Relaxed structures from a DFT study of an adlayer of CH3C on Rh(111)

They can include metastable forms and reference structures, such as a clean host or a free molecule. Learned potentials proposed many of the starting structures, and made any amorphous part.

A slab (C16H24Rh64), relaxed in rev-vdW-DF2 with the first 32 atoms held:
104
Lattice="10.7803 0 0 -5.3901 9.336 0 0 0 22.5" pbc="T T F"
Rh 0 1.556 6
Rh 2.695 1.556 6
Rh 5.39 1.556 6
Rh 8.085 1.556 6
Rh -1.347 3.89 6
Rh 1.347 3.89 6
Rh 4.043 3.89 6
Rh 6.738 3.89 6
Rh -2.695 6.224 6
Rh 0 6.224 6
Rh 2.695 6.224 6
Rh 5.39 6.224 6
Rh -4.043 8.558 6
Rh -1.348 8.558 6
Rh 1.348 8.558 6
Rh 4.043 8.558 6
Rh 1.347 0.778 8.2
Rh 4.043 0.778 8.2
Rh 6.738 0.778 8.2
Rh 9.433 0.778 8.2
Rh 0 3.112 8.2
Rh 2.695 3.112 8.2
Rh 5.39 3.112 8.2
Rh 8.085 3.112 8.2
Rh -1.347 5.446 8.2
Rh 1.347 5.446 8.2
Rh 4.043 5.446 8.2
Rh 6.738 5.446 8.2
Rh -2.695 7.78 8.2
Rh 0 7.78 8.2
Rh 2.695 7.78 8.2
Rh 5.39 7.78 8.2
Rh 4.038 2.349 10.349
Rh 0.002 4.663 10.349
Rh 2.703 4.671 10.34
Rh -1.351 7.008 10.348
Rh 4.035 7.01 10.348
Rh 0.005 0 10.373
Rh 2.692 -0.001 10.371
Rh 8.081 0 10.382
Rh -1.346 2.343 10.373
Rh 1.339 2.338 10.389
Rh 6.739 2.337 10.387
Rh -2.676 4.659 10.403
Rh 5.405 4.664 10.376
Rh -4.04 6.998 10.379
Rh 1.342 6.993 10.386
Rh 0.005 9.335 10.369
Rh 4.014 3.852 12.595
Rh 1.37 3.952 12.558
Rh 6.738 3.965 12.641
Rh 2.703 6.213 12.591
Rh -1.355 8.529 12.598
Rh 4.038 8.515 12.636
Rh -4.048 8.634 12.618
Rh 1.333 8.604 12.621
Rh -0.03 1.52 12.741
Rh 8.044 1.545 12.711
Rh 2.672 1.553 12.718
Rh 5.375 1.564 12.701
Rh -2.727 6.237 12.723
Rh -0.015 6.242 12.693
Rh 5.39 6.222 12.709
Rh -1.302 3.847 12.795
C 4.016 2.412 13.933
C 0.189 4.681 13.916
C 3.96 7.011 13.892
C -1.372 7.115 13.924
C 1.333 0.726 13.975
C 6.673 0.713 13.961
C 9.369 2.254 14.006
C 6.715 5.423 13.973
C 6.571 0.581 15.438
C 4.003 2.588 15.411
C 0.544 4.671 15.368
C 3.803 6.995 15.374
C -1.319 7.23 15.408
C 1.321 0.578 15.454
C 9.295 2.183 15.488
C 6.708 5.345 15.458
H 1.084 3.745 15.624
H 1.217 5.517 15.585
H 5.608 0.124 15.708
H 3.172 3.247 15.715
H -0.295 7.453 15.745
H 2.841 7.45 15.662
H 2.224 0.058 15.806
H 9.168 1.14 15.818
H 4.944 3.043 15.757
H 5.796 4.848 15.823
H 7.577 4.771 15.824
H 3.816 5.961 15.759
H -1.981 8.036 15.761
H -4.947 9.332 15.782
H 1.985 9.283 15.846
H 3.886 1.625 15.936
H 6.627 1.561 15.939
H 8.435 2.765 15.86
H -1.642 6.303 15.902
H 6.745 6.351 15.909
H 4.615 7.553 15.874
H 1.29 1.556 15.962
H -0.583 2.572 15.973
H -0.332 4.748 16.031

A slab (C16H24Rh64), relaxed in rev-vdW-DF2 with the first 32 atoms held:
104
Lattice="10.7803 0 0 -5.3901 9.336 0 0 0 22.5" pbc="T T F"
Rh 0 1.556 6
Rh 2.695 1.556 6
Rh 5.39 1.556 6
Rh 8.085 1.556 6
Rh -1.347 3.89 6
Rh 1.347 3.89 6
Rh 4.043 3.89 6
Rh 6.738 3.89 6
Rh -2.695 6.224 6
Rh 0 6.224 6
Rh 2.695 6.224 6
Rh 5.39 6.224 6
Rh -4.043 8.558 6
Rh -1.348 8.558 6
Rh 1.348 8.558 6
Rh 4.043 8.558 6
Rh 1.347 0.778 8.2
Rh 4.043 0.778 8.2
Rh 6.738 0.778 8.2
Rh 9.433 0.778 8.2
Rh 0 3.112 8.2
Rh 2.695 3.112 8.2
Rh 5.39 3.112 8.2
Rh 8.085 3.112 8.2
Rh -1.347 5.446 8.2
Rh 1.347 5.446 8.2
Rh 4.043 5.446 8.2
Rh 6.738 5.446 8.2
Rh -2.695 7.78 8.2
Rh 0 7.78 8.2
Rh 2.695 7.78 8.2
Rh 5.39 7.78 8.2
Rh -1.332 2.334 10.348
Rh 4.025 2.337 10.349
Rh 6.737 2.328 10.347
Rh 4.028 7.004 10.346
Rh -2.707 9.331 10.349
Rh 5.389 9.333 10.337
Rh 5.383 0 10.383
Rh 1.343 2.34 10.389
Rh -2.673 4.66 10.391
Rh -0.005 4.664 10.375
Rh 2.693 4.672 10.373
Rh 5.404 4.674 10.357
Rh -4.028 6.994 10.38
Rh -1.341 6.999 10.39
Rh 1.346 7.004 10.402
Rh 2.694 9.329 10.393
Rh -0.055 1.512 12.561
Rh 5.441 1.621 12.594
Rh 4.019 3.837 12.601
Rh 6.685 3.939 12.619
Rh -2.756 6.194 12.646
Rh 2.727 6.253 12.629
Rh 4.074 8.538 12.599
Rh -4.037 8.612 12.583
Rh 2.697 1.571 12.71
Rh 8.063 1.55 12.661
Rh 1.385 3.913 12.725
Rh 5.39 6.226 12.715
Rh 0.002 6.25 12.711
Rh -1.387 8.544 12.728
Rh -1.308 3.867 12.785
Rh 1.281 8.606 12.835
C 9.472 2.172 13.913
C 6.748 5.408 13.939
C 3.997 7.058 13.899
C -2.806 9.319 13.934
C 6.677 0.967 13.962
C 2.78 3.14 13.961
C 0.061 4.715 13.991
C -0.1 7.756 14.028
C 6.529 1.288 15.412
C 9.631 1.855 15.364
C 3.01 3.226 15.429
C 6.814 5.288 15.423
C 3.922 7.178 15.384
C -3.052 9.233 15.4
H 9.279 0.829 15.55
C 0.141 4.717 15.475
C -0.191 7.758 15.511
H 1.35 0.32 15.644
H 6.882 2.315 15.593
H 5.472 1.252 15.719
H -0.089 1.892 15.662
H 3.995 2.803 15.685
H 7.727 4.744 15.722
H 3.009 7.725 15.677
H -3.039 8.183 15.736
H 2.994 4.276 15.765
H 5.941 4.735 15.812
H 0.928 5.406 15.816
H 4.795 7.728 15.777
H 0.392 3.725 15.864
H -0.813 5.024 15.934
H 3.901 6.187 15.869
H 6.83 6.279 15.909
H -0.984 7.074 15.851
H -0.437 8.753 15.894
H 3.096 0.447 15.983
H 9.068 2.542 16.019
H 2.245 2.677 16.004
H 0.757 7.446 15.979
H 7.098 0.603 16.064

A slab (C16H24Rh64), relaxed in rev-vdW-DF2 with the first 32 atoms held:
104
Lattice="10.7803 0 0 -5.3901 9.336 0 0 0 22.5" pbc="T T F"
Rh 0 1.556 6
Rh 2.695 1.556 6
Rh 5.39 1.556 6
Rh 8.085 1.556 6
Rh -1.347 3.89 6
Rh 1.347 3.89 6
Rh 4.043 3.89 6
Rh 6.738 3.89 6
Rh -2.695 6.224 6
Rh 0 6.224 6
Rh 2.695 6.224 6
Rh 5.39 6.224 6
Rh -4.043 8.558 6
Rh -1.348 8.558 6
Rh 1.348 8.558 6
Rh 4.043 8.558 6
Rh 1.347 0.778 8.2
Rh 4.043 0.778 8.2
Rh 6.738 0.778 8.2
Rh 9.433 0.778 8.2
Rh 0 3.112 8.2
Rh 2.695 3.112 8.2
Rh 5.39 3.112 8.2
Rh 8.085 3.112 8.2
Rh -1.347 5.446 8.2
Rh 1.347 5.446 8.2
Rh 4.043 5.446 8.2
Rh 6.738 5.446 8.2
Rh -2.695 7.78 8.2
Rh 0 7.78 8.2
Rh 2.695 7.78 8.2
Rh 5.39 7.78 8.2
Rh 6.733 2.323 10.344
Rh 0.003 0.003 10.368
Rh -1.334 2.33 10.366
Rh 1.354 2.339 10.382
Rh 4.026 2.339 10.351
Rh -2.691 4.676 10.36
Rh -0.011 4.665 10.353
Rh 2.696 4.674 10.373
Rh 5.398 4.676 10.365
Rh -4.037 7.001 10.378
Rh -1.336 7 10.389
Rh 1.352 7.004 10.395
Rh 4.022 6.996 10.352
Rh -2.706 9.327 10.354
Rh -0.006 9.333 10.381
Rh 2.693 9.328 10.396
Rh -0.06 1.532 12.598
Rh 5.457 1.623 12.569
Rh 4.018 3.84 12.609
Rh -1.328 3.901 12.608
Rh 6.723 3.921 12.614
Rh -2.756 6.195 12.637
Rh 2.751 6.262 12.61
Rh -3.991 8.594 12.605
Rh 8.096 1.538 12.722
Rh 2.712 1.564 12.706
Rh 1.371 3.88 12.687
Rh 0.017 6.221 12.705
Rh 5.4 6.224 12.712
Rh -1.357 8.527 12.731
Rh 4.074 8.561 12.726
Rh 1.271 8.598 12.846
C -0.041 4.595 13.914
C 6.764 5.391 13.935
C 4.007 6.975 13.945
C -2.749 9.31 13.939
C 9.523 0.807 13.962
C 6.637 0.97 13.966
C 2.752 3.135 13.952
C -0.077 7.693 14.03
C 9.585 0.9 15.444
C 6.44 1.283 15.413
C 2.895 3.216 15.43
C -0.118 4.434 15.392
C 6.821 5.261 15.417
C 3.923 6.92 15.429
C -2.887 9.234 15.418
C -0.117 7.597 15.512
H 6.846 2.285 15.63
H 5.365 1.302 15.656
H 3.881 2.836 15.746
H -0.03 3.37 15.657
H 7.705 4.676 15.718
H -2.97 8.186 15.75
H 1.605 0.436 15.753
H -0.177 0.692 15.808
H 9.296 1.905 15.788
H 2.807 4.258 15.773
H 5.927 4.739 15.799
H -1.073 4.81 15.791
H 3.951 5.878 15.785
H -0.963 6.971 15.836
H 2.983 7.377 15.782
H 8.915 0.173 15.925
H 3.366 0.351 15.934
H 2.119 2.629 15.949
H 0.696 4.974 15.902
H 6.875 6.247 15.912
H 0.811 7.139 15.895
H 4.766 7.457 15.896
H -0.229 8.576 15.992
H 6.927 0.56 16.086

A slab (C18H27Rh64), relaxed in rev-vdW-DF2 with the first 32 atoms held:
109
Lattice="10.7803 0 0 -5.3901 9.336 0 0 0 22.5" pbc="T T F"
Rh 0 1.556 6
Rh 2.695 1.556 6
Rh 5.39 1.556 6
Rh 8.085 1.556 6
Rh -1.347 3.89 6
Rh 1.347 3.89 6
Rh 4.043 3.89 6
Rh 6.738 3.89 6
Rh -2.695 6.224 6
Rh 0 6.224 6
Rh 2.695 6.224 6
Rh 5.39 6.224 6
Rh -4.043 8.558 6
Rh -1.348 8.558 6
Rh 1.348 8.558 6
Rh 4.043 8.558 6
Rh 1.347 0.778 8.2
Rh 4.043 0.778 8.2
Rh 6.738 0.778 8.2
Rh 9.433 0.778 8.2
Rh 0 3.112 8.2
Rh 2.695 3.112 8.2
Rh 5.39 3.112 8.2
Rh 8.085 3.112 8.2
Rh -1.347 5.446 8.2
Rh 1.347 5.446 8.2
Rh 4.043 5.446 8.2
Rh 6.738 5.446 8.2
Rh -2.695 7.78 8.2
Rh 0 7.78 8.2
Rh 2.695 7.78 8.2
Rh 5.39 7.78 8.2
Rh 6.732 2.336 10.344
Rh 0.006 4.659 10.346
Rh 8.068 4.666 10.321
Rh -4.041 7.007 10.34
Rh -1.341 7.01 10.322
Rh 1.354 7.001 10.345
Rh 8.087 0.001 10.372
Rh 1.347 2.323 10.392
Rh 4.044 2.336 10.395
Rh 9.419 2.316 10.384
Rh 2.697 4.677 10.394
Rh 5.388 4.67 10.382
Rh 4.049 7.031 10.416
Rh -2.702 9.325 10.39
Rh 0.017 9.327 10.39
Rh 5.385 9.333 10.367
Rh 6.763 3.884 12.544
Rh -2.637 6.194 12.526
Rh -0.016 6.218 12.55
Rh -1.337 3.908 12.553
Rh -1.347 8.571 12.58
Rh 0.003 1.587 12.718
Rh 5.387 1.558 12.738
Rh 2.698 6.228 12.722
Rh 5.42 6.199 12.691
Rh -4.03 8.523 12.713
Rh 2.776 1.556 12.781
Rh 8.021 1.568 12.76
Rh 1.323 3.828 12.784
Rh 3.993 3.96 12.811
Rh 1.369 8.501 12.751
Rh 4.064 8.64 12.774
C 6.66 2.525 13.932
C -3.87 6.863 13.885
C 1.206 6.857 13.92
C 8.05 0.012 14.006
C 0.119 0.074 13.98
C 4.134 0.609 13.963
C 2.685 3.093 14.043
C -0.2 3.179 13.951
C 4.081 5.597 14.01
C -3.511 6.652 15.322
C 4.206 0.335 15.425
C 6.569 2.843 15.386
C -0.564 3.347 15.389
C 0.916 6.614 15.365
C 8.001 0.011 15.493
C 0.273 0.115 15.461
C 2.659 3.047 15.53
H 7.402 5.575 15.511
C 4.135 5.795 15.483
H -2.551 7.148 15.541
H -1.443 2.725 15.613
H 5.683 3.474 15.552
H -0.849 4.394 15.585
H 0.993 5.537 15.57
H -0.119 6.913 15.604
H -0.416 8.906 15.61
H 1.34 0.195 15.716
H 7.45 3.412 15.725
H 4.327 6.859 15.688
H 6.961 0.016 15.85
H -2.139 9.275 15.808
H 8.504 0.89 15.921
H -0.244 0.97 15.912
H 2.152 2.139 15.888
H 3.677 3.053 15.949
H 4.951 5.221 15.95
H 3.1 8.454 15.909
H 5.278 8.543 15.947
H 4.466 1.22 16.022
H 6.472 1.957 16.029
H 2.131 3.913 15.954
H 3.2 5.529 15.989
H 6.524 7.03 16.037
H 0.232 3.07 16.095
H 1.593 7.137 16.056

A slab (C18H27Rh64), relaxed in rev-vdW-DF2 with the first 32 atoms held:
109
Lattice="10.7803 0 0 -5.3901 9.336 0 0 0 22.5" pbc="T T F"
Rh 0 1.556 6
Rh 2.695 1.556 6
Rh 5.39 1.556 6
Rh 8.085 1.556 6
Rh -1.347 3.89 6
Rh 1.347 3.89 6
Rh 4.043 3.89 6
Rh 6.738 3.89 6
Rh -2.695 6.224 6
Rh 0 6.224 6
Rh 2.695 6.224 6
Rh 5.39 6.224 6
Rh -4.043 8.558 6
Rh -1.348 8.558 6
Rh 1.348 8.558 6
Rh 4.043 8.558 6
Rh 1.347 0.778 8.2
Rh 4.043 0.778 8.2
Rh 6.738 0.778 8.2
Rh 9.433 0.778 8.2
Rh 0 3.112 8.2
Rh 2.695 3.112 8.2
Rh 5.39 3.112 8.2
Rh 8.085 3.112 8.2
Rh -1.347 5.446 8.2
Rh 1.347 5.446 8.2
Rh 4.043 5.446 8.2
Rh 6.738 5.446 8.2
Rh -2.695 7.78 8.2
Rh 0 7.78 8.2
Rh 2.695 7.78 8.2
Rh 5.39 7.78 8.2
Rh 9.43 2.33 10.344
Rh -0.002 4.644 10.304
Rh -1.335 7.008 10.339
Rh 1.352 7.006 10.347
Rh 4.043 7.004 10.344
Rh 2.692 0.004 10.362
Rh 5.392 0 10.397
Rh 1.336 2.315 10.384
Rh 4.049 2.322 10.399
Rh 6.748 2.331 10.399
Rh 2.7 4.661 10.353
Rh 5.386 4.675 10.391
Rh 8.073 4.669 10.354
Rh -4.038 7.029 10.386
Rh -5.389 9.334 10.374
Rh 2.719 9.325 10.415
Rh -1.328 3.942 12.535
Rh -0.002 6.205 12.534
Rh 1.358 3.923 12.555
Rh -2.711 6.196 12.57
Rh 2.694 6.216 12.574
Rh -0.051 1.587 12.738
Rh 2.708 1.57 12.723
Rh 8.103 1.575 12.728
Rh 5.393 6.236 12.717
Rh -1.332 8.517 12.695
Rh 4.065 8.511 12.729
Rh 5.495 1.593 12.821
Rh 4.005 3.83 12.782
Rh 6.691 3.966 12.798
Rh 1.297 8.55 12.752
Rh -4.001 8.623 12.76
C -1.382 2.569 13.908
C 2.486 3.155 13.948
C 3.926 6.874 13.92
C -0.04 7.558 13.938
C 2.831 0.035 13.983
C 10.754 0.023 13.976
C 6.887 0.723 14.024
C 6.833 5.625 13.962
C 5.375 3.151 14.054
C -1.42 2.976 15.346
C 2.132 3.286 15.391
C 7.043 5.862 15.417
C 3.72 6.67 15.382
C -0.059 7.145 15.373
C 10.7 0.023 15.463
C 3.025 0.081 15.458
C 6.992 0.612 15.504
C 5.342 3.193 15.541
H -0.676 3.768 15.534
H 1.215 2.713 15.589
H 8.37 3.401 15.573
H 1.91 4.338 15.64
H 3.473 5.615 15.568
H -0.943 6.512 15.558
H 0.834 6.537 15.594
H -3.613 6.942 15.583
H 4.045 0.439 15.666
H 9.658 0.019 15.816
H -2.822 5.365 15.775
H 2.877 7.275 15.751
H 2.2 9.061 15.766
H 0.41 0.911 15.887
H 4.817 4.09 15.899
H -2.461 8.422 15.921
H 5.814 8.479 15.887
H 6.01 0.492 15.985
H 2.331 0.761 15.966
H 7.474 1.485 15.959
H 4.82 2.317 15.953
H 6.354 3.206 15.971
H 6.208 5.524 16.047
H 4.602 6.919 15.989
H -1.237 2.156 16.055
H 2.908 2.926 16.082
H -0.085 7.98 16.089

A slab (C18H27Rh64), relaxed in rev-vdW-DF2 with the first 32 atoms held:
109
Lattice="10.7803 0 0 -5.3901 9.336 0 0 0 22.5" pbc="T T F"
Rh 0 1.556 6
Rh 2.695 1.556 6
Rh 5.39 1.556 6
Rh 8.085 1.556 6
Rh -1.347 3.89 6
Rh 1.347 3.89 6
Rh 4.043 3.89 6
Rh 6.738 3.89 6
Rh -2.695 6.224 6
Rh 0 6.224 6
Rh 2.695 6.224 6
Rh 5.39 6.224 6
Rh -4.043 8.558 6
Rh -1.348 8.558 6
Rh 1.348 8.558 6
Rh 4.043 8.558 6
Rh 1.347 0.778 8.2
Rh 4.043 0.778 8.2
Rh 6.738 0.778 8.2
Rh 9.433 0.778 8.2
Rh 0 3.112 8.2
Rh 2.695 3.112 8.2
Rh 5.39 3.112 8.2
Rh 8.085 3.112 8.2
Rh -1.347 5.446 8.2
Rh 1.347 5.446 8.2
Rh 4.043 5.446 8.2
Rh 6.738 5.446 8.2
Rh -2.695 7.78 8.2
Rh 0 7.78 8.2
Rh 2.695 7.78 8.2
Rh 5.39 7.78 8.2
Rh 8.085 0 10.345
Rh 5.39 4.67 10.344
Rh 5.383 0.003 10.366
Rh 10.775 0 10.367
Rh -1.332 2.329 10.395
Rh 1.347 2.325 10.355
Rh 4.045 2.324 10.363
Rh 6.74 2.334 10.383
Rh -2.689 4.68 10.393
Rh -0.001 4.664 10.369
Rh 2.696 4.678 10.353
Rh -4.04 6.997 10.368
Rh -1.355 7.005 10.353
Rh 1.358 6.995 10.353
Rh 4.079 7.017 10.405
Rh -2.723 9.318 10.419
Rh 5.31 1.515 12.639
Rh -1.407 3.861 12.62
Rh 4.055 3.889 12.562
Rh 2.666 6.218 12.573
Rh 1.353 8.568 12.56
Rh 0.051 1.58 12.734
Rh 2.703 1.571 12.716
Rh 8.051 1.579 12.727
Rh 6.739 3.849 12.718
Rh 1.349 3.931 12.668
Rh 0.03 6.208 12.668
Rh 5.391 6.161 12.717
Rh -2.65 6.259 12.732
Rh -4.127 8.518 12.746
Rh -1.332 8.567 12.715
Rh 3.983 8.584 12.721
C 5.277 4.517 13.917
C 1.45 5.508 13.936
C 2.498 9.317 13.921
C 10.707 0.025 13.971
C 4.051 0.791 13.98
C 1.401 2.443 13.968
C 8.133 3.144 13.971
C 6.719 6.943 13.968
C -1.23 7.009 13.967
C 1.45 2.593 15.445
C 8.279 3.231 15.447
C 5.062 4.343 15.382
C 1.668 5.636 15.399
C -1.072 6.975 15.443
C 2.236 9.212 15.385
C 10.604 0.045 15.455
C 4.036 0.785 15.466
C 6.693 6.844 15.452
H 4.493 3.42 15.553
H 1.152 9.158 15.55
H 2.29 3.24 15.726
H 2.616 5.163 15.684
H 1.738 6.693 15.683
H -0.088 7.375 15.719
H 3.139 0.264 15.839
H 10.08 0.948 15.796
H -1.565 2.748 15.774
H 0.525 3.06 15.823
H -2.453 4.282 15.776
H 4.483 5.178 15.803
H -1.132 5.942 15.822
H 7.222 5.944 15.791
H 5.665 6.795 15.831
H 2.685 8.302 15.809
H 4.663 8.509 15.829
H 0.809 0.032 15.937
H 4.909 0.271 15.891
H 4.02 1.798 15.89
H -3.609 7.708 15.93
H 8.005 0.731 15.96
H 1.591 1.648 15.974
H 7.441 2.745 15.975
H 5.995 4.265 15.955
H 0.868 5.176 15.999
H -1.814 7.575 15.975

A slab (C18H27Rh64), relaxed in rev-vdW-DF2 with the first 32 atoms held:
109
Lattice="10.7803 0 0 -5.3901 9.336 0 0 0 22.5" pbc="T T F"
Rh 0 1.556 6
Rh 2.695 1.556 6
Rh 5.39 1.556 6
Rh 8.085 1.556 6
Rh -1.347 3.89 6
Rh 1.347 3.89 6
Rh 4.043 3.89 6
Rh 6.738 3.89 6
Rh -2.695 6.224 6
Rh 0 6.224 6
Rh 2.695 6.224 6
Rh 5.39 6.224 6
Rh -4.043 8.558 6
Rh -1.348 8.558 6
Rh 1.348 8.558 6
Rh 4.043 8.558 6
Rh 1.347 0.778 8.2
Rh 4.043 0.778 8.2
Rh 6.738 0.778 8.2
Rh 9.433 0.778 8.2
Rh 0 3.112 8.2
Rh 2.695 3.112 8.2
Rh 5.39 3.112 8.2
Rh 8.085 3.112 8.2
Rh -1.347 5.446 8.2
Rh 1.347 5.446 8.2
Rh 4.043 5.446 8.2
Rh 6.738 5.446 8.2
Rh -2.695 7.78 8.2
Rh 0 7.78 8.2
Rh 2.695 7.78 8.2
Rh 5.39 7.78 8.2
Rh -4.032 7.024 10.342
Rh 4.059 7 10.338
Rh 0.008 0.003 10.391
Rh 2.695 0 10.384
Rh 8.082 0.001 10.377
Rh -1.345 2.336 10.379
Rh 1.351 2.328 10.371
Rh 4.018 2.324 10.385
Rh 6.726 2.325 10.391
Rh -2.685 4.664 10.358
Rh 0.011 4.672 10.38
Rh 2.685 4.677 10.368
Rh 5.375 4.663 10.354
Rh -1.351 7.008 10.369
Rh 1.352 7.012 10.375
Rh 0.003 9.321 10.363
Rh -1.428 3.9 12.611
Rh 4.082 3.876 12.574
Rh -2.723 6.208 12.577
Rh 5.411 6.251 12.569
Rh -4.017 8.54 12.606
Rh 1.333 8.614 12.578
Rh -0.022 1.563 12.745
Rh 5.367 1.572 12.717
Rh 1.346 3.946 12.687
Rh 6.704 3.863 12.73
Rh 0.024 6.191 12.688
Rh 2.721 6.236 12.669
Rh 4.042 8.564 12.687
Rh 2.62 1.586 12.783
Rh 8.135 1.572 12.814
Rh -1.331 8.537 12.857
C -1.419 6.76 13.923
C 4.158 6.961 13.9
C 5.57 0.037 13.958
C 9.479 0.689 14.023
C 1.236 2.466 13.991
C 5.242 3.145 13.953
C 8.123 3.244 13.982
C 1.411 5.515 13.974
C -2.834 9.306 13.971
C 5.004 3.216 15.422
C 1.529 5.649 15.449
C -1.575 6.447 15.372
C 4.443 6.815 15.355
C 0.417 9.333 15.426
C 9.45 0.552 15.501
C 1.097 2.629 15.463
C 8.098 3.394 15.465
H -1.248 5.417 15.542
C -2.943 9.285 15.458
H 3.923 3.135 15.62
H 4.432 5.753 15.633
H 5.446 7.211 15.587
H 6.647 0.658 15.688
H 0.29 3.348 15.662
H 7.574 4.32 15.741
H -2.629 6.511 15.689
H 1.654 6.71 15.714
H 8.536 0.026 15.818
H 5.359 4.168 15.843
H 2.415 5.115 15.822
H 0.684 8.317 15.753
H -3.989 9.175 15.782
H 2.847 0.873 15.901
H 2.014 3.029 15.924
H -1.669 3.445 15.893
H -2.388 8.453 15.894
H 4.911 9.289 15.854
H 4.928 0.317 16.007
H 9.485 1.512 16.024
H 0.843 1.703 15.983
H 5.5 2.41 15.979
H 7.576 2.558 15.952
H 0.657 5.271 15.999
H -0.968 7.095 16.025
H 3.709 7.329 15.995

A slab (C20H30Rh64), relaxed in rev-vdW-DF2 with the first 32 atoms held:
114
Lattice="10.7803 0 0 -5.3901 9.336 0 0 0 22.5" pbc="T T F"
Rh 0 1.556 6
Rh 2.695 1.556 6
Rh 5.39 1.556 6
Rh 8.085 1.556 6
Rh -1.347 3.89 6
Rh 1.347 3.89 6
Rh 4.043 3.89 6
Rh 6.738 3.89 6
Rh -2.695 6.224 6
Rh 0 6.224 6
Rh 2.695 6.224 6
Rh 5.39 6.224 6
Rh -4.043 8.558 6
Rh -1.348 8.558 6
Rh 1.348 8.558 6
Rh 4.043 8.558 6
Rh 1.347 0.778 8.2
Rh 4.043 0.778 8.2
Rh 6.738 0.778 8.2
Rh 9.433 0.778 8.2
Rh 0 3.112 8.2
Rh 2.695 3.112 8.2
Rh 5.39 3.112 8.2
Rh 8.085 3.112 8.2
Rh -1.347 5.446 8.2
Rh 1.347 5.446 8.2
Rh 4.043 5.446 8.2
Rh 6.738 5.446 8.2
Rh -2.695 7.78 8.2
Rh 0 7.78 8.2
Rh 2.695 7.78 8.2
Rh 5.39 7.78 8.2
Rh 2.689 0.006 10.345
Rh -0.003 4.654 10.343
Rh -1.336 7.006 10.349
Rh 4.04 6.997 10.337
Rh 5.389 0.003 10.389
Rh -1.343 2.329 10.36
Rh 1.325 2.317 10.401
Rh 4.041 2.326 10.388
Rh 6.747 2.338 10.389
Rh -2.674 4.665 10.379
Rh 2.697 4.664 10.363
Rh 5.393 4.67 10.386
Rh -4.034 7.019 10.375
Rh 1.349 7.004 10.359
Rh 2.715 9.329 10.404
Rh 5.387 9.332 10.366
Rh -2.73 6.199 12.547
Rh 2.696 6.219 12.529
Rh -0.004 6.248 12.624
Rh 8.068 1.545 12.696
Rh 2.694 1.561 12.687
Rh -1.319 3.89 12.699
Rh 1.36 3.901 12.656
Rh 5.385 6.225 12.734
Rh -1.354 8.538 12.661
Rh 4.038 8.483 12.715
Rh -4.019 8.592 12.716
Rh 1.288 8.575 12.748
Rh -0.07 1.512 12.752
Rh 5.463 1.615 12.809
Rh 4.006 3.831 12.762
Rh 6.702 3.97 12.769
C 2.771 0.018 13.948
C 0.047 4.742 13.92
C 3.895 6.842 13.912
C 6.817 0.76 14.02
C 9.35 2.365 13.965
C 2.583 3.08 13.981
C 5.4 3.191 14.04
C 6.844 5.622 13.952
C -0.078 7.713 13.968
C 5.354 9.261 13.973
C 2.853 0.082 15.426
C 9.346 2.365 15.449
C 0.124 4.823 15.396
C 7.141 5.84 15.396
C 3.592 6.619 15.356
C -0.168 7.638 15.444
C 6.823 0.751 15.503
C 2.494 3.032 15.459
C 5.459 3.361 15.52
H 3.142 5.624 15.464
H -3.186 6.834 15.51
C 5.289 9.085 15.454
H 3.793 0.572 15.718
H 0.916 5.517 15.693
H -0.965 6.949 15.74
H 2.859 7.356 15.725
H 1.554 2.546 15.758
H 4.891 4.251 15.824
H -2.909 5.102 15.766
H -0.824 5.154 15.84
H 5.851 8.191 15.755
H 4.251 8.954 15.786
H 5.814 0.649 15.91
H 2.049 0.671 15.862
H 8.963 1.431 15.85
H 7.202 1.683 15.917
H 3.296 2.449 15.907
H -0.425 2.457 15.859
H 8.742 3.194 15.852
H 6.494 3.494 15.858
H 0.367 3.877 15.862
H 2.517 4.028 15.923
H 0.774 7.304 15.901
H -2.564 8.43 15.904
H -0.411 8.588 15.902
H 2.039 9.256 15.902
H 0.302 0.601 16.014
H 4.472 6.663 16.016
H 5.055 2.505 16.072
H 6.259 5.796 16.053
